Relaxed point defects in ZrO2 (P42/nmc)

Each is one defect in a periodic cell, named by the atoms that it adds and removes. Nearby atoms may have rearranged, and its site needn't be the most stable one. Unless it was free, the lattice is the bulk crystal's, which may come from another functional.

One O vacancy (O95Zr48, charge +2), relaxed in r2SCAN:
143
Lattice="0 -7.2029 10.4564 7.2029 -10.8043 0 7.2029 10.8043 0" pbc="T T T"
Zr 3.607 -3.603 0.027
Zr 10.801 -3.603 0.028
Zr 7.207 3.594 0.009
O 3.728 -5.479 1.039
O 10.66 -5.48 1.036
O 7.208 -5.272 1.043
O 7.199 -1.775 1.044
O 3.478 -1.725 1.039
O 10.946 -1.724 1.037
O 3.558 1.803 1.091
O 7.203 1.8 1.052
O 10.848 1.799 1.091
O 7.207 5.379 1.094
O 7.199 8.876 1.059
O 5.687 -7.33 1.524
O 8.704 -7.337 1.528
O 1.515 0.129 1.531
O 12.906 0.136 1.534
O 12.521 -3.653 1.599
O 1.884 -3.645 1.6
O 5.32 -3.559 1.579
O 9.087 -3.551 1.578
O 5.389 0.009 1.569
O 9.019 0.005 1.567
O 5.387 3.6 1.586
O 9.016 3.596 1.587
Zr 5.41 -5.416 2.585
Zr 8.997 -5.413 2.583
Zr 1.791 -1.782 2.593
Zr 5.397 -1.786 2.637
Zr 9.005 -1.785 2.641
Zr 12.616 -1.787 2.591
Zr 5.431 1.8 2.624
Zr 8.976 1.797 2.624
Zr 5.307 -9.001 2.707
Zr 9.1 -9.002 2.707
Zr 5.415 5.387 2.666
Zr 8.998 5.389 2.662
O 7.203 -8.997 3.53
O 7.205 -12.555 3.646
O 7.202 -5.453 3.631
O 3.608 -5.405 3.656
O 10.802 -5.401 3.655
O 3.594 -1.796 3.651
O 7.202 -1.829 3.658
O 10.81 -1.8 3.651
O 3.668 1.801 3.713
O 7.204 1.802 3.677
O 10.739 1.798 3.714
O 7.205 5.425 3.724
O 5.368 -10.784 4.164
O 9.038 -10.781 4.166
O 5.367 -7.222 4.166
O 9.042 -7.219 4.163
O 1.79 -3.574 4.2
O 5.408 -3.632 4.178
O 8.997 -3.637 4.177
O 12.62 -3.569 4.197
O 5.418 -0.026 4.197
O 8.988 -0.028 4.198
O 5.424 3.628 4.219
O 8.986 3.626 4.218
Zr 7.202 -10.822 5.185
Zr 7.205 -7.196 5.181
Zr 3.602 -3.612 5.216
Zr 7.202 -3.599 5.227
Zr 10.806 -3.611 5.214
Zr 3.623 -0.009 5.249
Zr 10.783 -0.009 5.248
Zr 7.205 -14.41 5.27
Zr 3.581 -7.187 5.257
Zr 10.828 -7.186 5.257
Zr 7.202 0.001 5.251
Zr 7.206 3.611 5.288
O 7.206 -9.007 6.195
O 7.203 -12.59 6.263
O 3.58 -9 6.296
O 10.827 -8.999 6.295
O 3.592 -5.393 6.288
O 7.204 -5.414 6.253
O 10.816 -5.393 6.287
O 3.593 -1.816 6.277
O 7.203 -1.803 6.281
O 10.814 -1.815 6.277
O 7.204 1.797 6.292
O 7.204 5.406 6.4
O 5.395 -10.801 6.78
O 9.014 -10.802 6.78
O 1.798 -7.189 6.828
O 5.4 -7.206 6.786
O 9.008 -7.204 6.784
O 12.609 -7.189 6.828
O 1.787 -3.61 6.815
O 5.41 -3.603 6.802
O 8.998 -3.602 6.803
O 12.619 -3.611 6.814
O 5.395 -0.008 6.811
O 9.012 -0.008 6.812
Zr 5.364 -12.601 7.827
Zr 9.046 -12.601 7.828
Zr 5.397 -9.012 7.815
Zr 9.006 -9.012 7.813
Zr 5.408 -5.408 7.823
Zr 9 -5.407 7.823
Zr 5.41 -1.805 7.841
Zr 9.001 -1.805 7.843
Zr 1.78 -5.392 7.899
Zr 12.627 -5.392 7.898
Zr 5.361 1.801 7.851
Zr 9.044 1.8 7.851
O 7.204 -12.648 8.88
O 3.633 -9.037 8.898
O 7.203 -8.989 8.856
O 10.771 -9.038 8.897
O 3.601 -5.4 8.899
O 7.204 -5.397 8.878
O 10.807 -5.404 8.898
O 3.629 -1.766 8.891
O 7.205 -1.818 8.91
O 10.782 -1.765 8.891
O 7.203 1.839 8.901
O 7.204 -16.206 9.168
O 5.371 -14.368 9.384
O 9.038 -14.367 9.385
O 5.415 -10.819 9.412
O 8.992 -10.82 9.411
O 1.833 -7.245 9.393
O 5.403 -7.19 9.407
O 9.001 -7.191 9.406
O 12.572 -7.247 9.394
O 5.405 -3.609 9.423
O 9.007 -3.61 9.424
O 5.416 0.014 9.435
O 8.992 0.015 9.436
Zr 7.206 -14.191 10.36
Zr 7.204 -10.716 10.425
Zr 3.625 -7.174 10.435
Zr 7.201 -7.187 10.446
Zr 10.776 -7.176 10.431
Zr 3.624 -3.629 10.436
Zr 10.79 -3.632 10.439
Zr 7.201 3.388 10.369
Zr 7.203 -0.089 10.454
